Relaxed structures: In0.3125Ga0.6875As0.75P0.25/Al0.4375Ga0.5625As on GaAs(001)

Each layer is strained to the substrate's lattice, and an alloy is one quasirandom cell.

A superlattice of the two layers (Al10As42Ga29In9P6), relaxed in r2SCAN:
96
Lattice="7.9917 0 0 0 7.9917 0 0 0 34.4307" pbc="T T T"
Ga 4.036 7.964 0.64
Ga 4.064 4.042 0.711
Ga 7.919 4.036 0.688
In 7.966 7.989 0.67
As 1.986 4.024 2.01
P 6 4.114 2.117
As 2.116 7.984 2.084
As 5.889 7.89 2.197
In 2.047 2.026 3.64
In 5.957 2.063 3.606
Ga 5.995 5.944 3.662
In 1.986 5.985 3.693
P 7.884 6.057 5.1
As 7.988 1.922 5.179
As 4.088 5.949 5.213
As 4.011 2.035 5.304
In 7.978 4.047 6.644
Ga 7.957 7.926 6.554
Ga 4.013 7.968 6.603
Ga 4.009 4.012 6.701
As 1.984 7.966 7.994
As 5.995 7.982 8.022
P 2.096 4.01 8.063
P 5.896 4.001 8.082
Ga 2.031 2.045 9.398
Ga 5.965 2.041 9.39
Ga 2.037 5.942 9.402
Ga 5.958 5.949 9.396
As 7.975 2.112 10.75
As 7.986 5.888 10.726
As 4.005 5.996 10.849
As 4.02 1.999 10.875
In 7.972 7.983 12.218
Ga 4.054 4.023 12.29
Ga 7.929 4.019 12.264
Ga 4.021 7.97 12.272
As 1.985 4.007 13.594
P 6.002 4.095 13.68
As 2.081 7.983 13.693
As 5.919 7.89 13.781
In 2.014 2.028 15.245
In 5.981 2.063 15.191
Ga 6.008 5.924 15.222
In 1.962 5.964 15.279
P 7.868 5.971 16.717
As 7.975 2 16.829
As 4.094 5.955 16.751
As 4.014 2.016 16.859
Al 7.965 4.056 18.128
Al 7.956 7.912 18.104
Ga 4.015 4.016 18.221
Ga 4.028 7.955 18.17
As 1.978 7.954 19.519
As 1.971 4.023 19.553
As 6.014 4.005 19.601
As 6.011 7.974 19.585
Al 1.983 1.988 20.923
Ga 6.003 1.993 20.982
Ga 1.994 5.995 20.985
Ga 5.995 5.992 21.007
As 0.014 1.991 22.378
As 3.98 1.993 22.354
As 0.004 5.997 22.402
As 3.99 5.993 22.392
Al 0.003 0.003 23.795
Ga 3.994 0.005 23.785
Ga 0.004 3.992 23.792
Ga 3.993 3.987 23.784
As 1.998 0.002 25.198
As 5.995 0.005 25.195
As 2.002 3.992 25.206
As 5.992 3.989 25.202
Al 1.998 1.992 26.606
Al 5.996 1.991 26.614
Al 1.996 5.999 26.6
Ga 5.992 5.998 26.607
As 0.005 1.992 28.019
As 3.993 1.987 28.005
As 0.006 6 28.024
As 3.99 6.007 28.01
Al 0.012 0.005 29.443
Ga 3.993 0.004 29.444
Al 0.008 3.993 29.42
Ga 3.995 3.995 29.39
As 5.997 0.012 30.841
As 2.02 3.982 30.817
As 5.979 3.993 30.792
As 2.002 0.016 30.883
Ga 5.971 2.025 32.237
Ga 2.02 5.964 32.238
Ga 5.98 5.978 32.204
Al 2.025 2.032 32.294
As 7.965 2.113 33.625
As 7.979 5.911 33.58
As 4.031 2.023 33.724
As 4.017 5.982 33.652
